Relaxed structures from a DFT study of one In atom on free-standing monolayer 1T-HfSe2 with two Se vacancies, one in each face and as close as they can be

They can include metastable forms and reference structures, such as a clean host or a free molecule. Learned potentials proposed many of the starting structures, and made any amorphous part.

A slab (Hf16InSe30, net moment 1 μB), relaxed in r2SCAN+rVV10:
47
Lattice="15.019 0 0 -7.5095 13.0068 0 0 0 17" pbc="T T F"
Se 0.849 2.679 6.443
Se 4.826 2.788 6.397
Se -4.767 12.406 6.443
Se -0.997 5.946 6.509
Se 10.279 5.937 6.535
Se 2.832 5.952 6.476
Se -2.86 9.174 6.51
Se 0.925 9.207 6.525
Se -0.941 12.486 6.476
Se 8.48 2.708 6.606
Se 12.183 2.69 6.571
Se 6.584 5.993 6.606
Se 8.419 9.209 6.571
Se 4.691 9.273 6.66
Se 2.864 12.436 6.66
Hf 2.933 1.696 7.689
Hf 0.937 4.919 8.005
Hf -0.964 8.117 8.043
Hf -2.783 11.362 8.005
Hf 6.6 1.636 8.125
Hf -0.981 1.847 8.106
Hf 4.715 4.901 8.124
Hf 12.148 4.938 8.119
Hf 2.752 8.05 8.092
Hf 10.349 8.055 8.119
Hf -6.403 11.237 8.107
Hf 0.836 11.368 8.092
Hf 10.296 1.624 8.194
Hf 8.447 4.879 8.218
Hf 6.553 8.108 8.194
Hf 4.397 11.212 8.374
Se 4.525 0.567 9.533
Se 2.751 3.639 9.533
Se 12.371 0.508 9.597
Se 0.895 6.997 9.633
Se -1.005 10.287 9.633
Se 6.623 10.462 9.597
Se 8.409 0.527 9.718
Se -0.89 3.797 9.701
Se 6.532 3.773 9.719
Se 10.341 3.792 9.732
Se 4.659 7.022 9.718
Se -2.798 7.058 9.701
Se 8.452 7.063 9.732
Se -4.668 10.342 9.701
Se 2.646 10.201 9.831
In 1.507 0.873 10.603

A slab (Hf16InSe30, net moment 1 μB), relaxed in r2SCAN+rVV10:
47
Lattice="15.019 0 0 -7.5095 13.0068 0 0 0 17" pbc="T T F"
Se 0.898 2.659 6.446
Se 4.769 2.756 6.437
Se 2.839 5.953 6.447
Se -4.759 12.459 6.444
Se -0.937 12.493 6.447
Se 12.132 2.693 6.465
Se -0.983 5.943 6.455
Se 10.261 5.927 6.459
Se -2.857 9.188 6.455
Se 0.925 9.208 6.48
Se 8.396 9.163 6.464
Se 8.442 2.702 6.563
Se 6.559 5.964 6.563
Se 4.686 9.28 6.618
Se 2.868 12.429 6.618
Hf 2.935 1.697 7.833
Hf -1.024 1.865 7.982
Hf 0.937 4.91 7.974
Hf 12.133 4.938 8.037
Hf 10.341 8.042 8.037
Hf -0.974 8.112 7.987
Hf -6.408 11.192 7.98
Hf -2.791 11.367 7.974
Hf 6.587 1.618 8.13
Hf 10.27 1.633 8.122
Hf 4.693 4.899 8.13
Hf 2.74 8.051 8.053
Hf 6.547 8.081 8.122
Hf 0.83 11.358 8.053
Hf 8.429 4.869 8.163
Hf 4.394 11.211 8.337
Se 4.566 0.538 9.55
Se 2.746 3.688 9.55
Se 12.359 0.527 9.552
Se -0.921 3.78 9.62
Se -2.816 7.048 9.63
Se 0.88 7 9.589
Se -4.699 10.324 9.619
Se -1.01 10.273 9.589
Se 6.634 10.444 9.551
Se 8.427 0.515 9.682
Se 6.543 3.78 9.702
Se 10.34 3.79 9.664
Se 4.658 7.044 9.682
Se 8.45 7.064 9.664
Se 2.646 10.201 9.795
In 0.372 0.218 10.563

A slab (Hf16Se30), relaxed in r2SCAN+rVV10:
46
Lattice="15.019 0 0 -7.5095 13.0068 0 0 0 17" pbc="T T F"
Se 4.795 2.771 6.832
Se 0.88 2.617 6.92
Se -0.981 5.928 6.88
Se 10.279 5.937 6.925
Se 2.841 5.953 6.885
Se -2.868 9.197 6.88
Se 0.932 9.212 6.878
Se -4.805 12.464 6.921
Se -0.936 12.494 6.885
Se 8.476 2.709 6.993
Se 12.192 2.655 6.952
Se 6.582 5.989 6.993
Se 8.393 9.234 6.952
Se 4.71 9.296 7.041
Se 2.895 12.441 7.042
Hf 2.983 1.725 8.242
Hf 0.932 4.882 8.402
Hf -0.958 8.121 8.396
Hf -2.818 11.377 8.402
Hf 6.614 1.629 8.53
Hf 14.003 1.739 8.497
Hf 4.716 4.917 8.53
Hf 12.16 4.924 8.487
Hf 2.756 8.073 8.46
Hf 10.342 8.073 8.487
Hf 8.504 11.26 8.498
Hf 0.858 11.361 8.46
Hf 10.294 1.617 8.586
Hf 8.441 4.875 8.587
Hf 6.546 8.11 8.586
Hf 4.477 11.258 8.77
Se 4.592 0.552 9.959
Se 2.772 3.704 9.959
Se -0.911 3.769 10.037
Se 0.893 7.006 9.994
Se -4.703 10.336 10.037
Se -0.998 10.28 9.994
Se 8.415 0.501 10.103
Se 12.3 0.531 10.066
Se 6.551 3.785 10.103
Se 10.349 3.801 10.102
Se 4.64 7.04 10.103
Se -2.797 7.059 10.052
Se 8.465 7.065 10.102
Se 6.607 10.389 10.067
Se 2.67 10.215 10.168
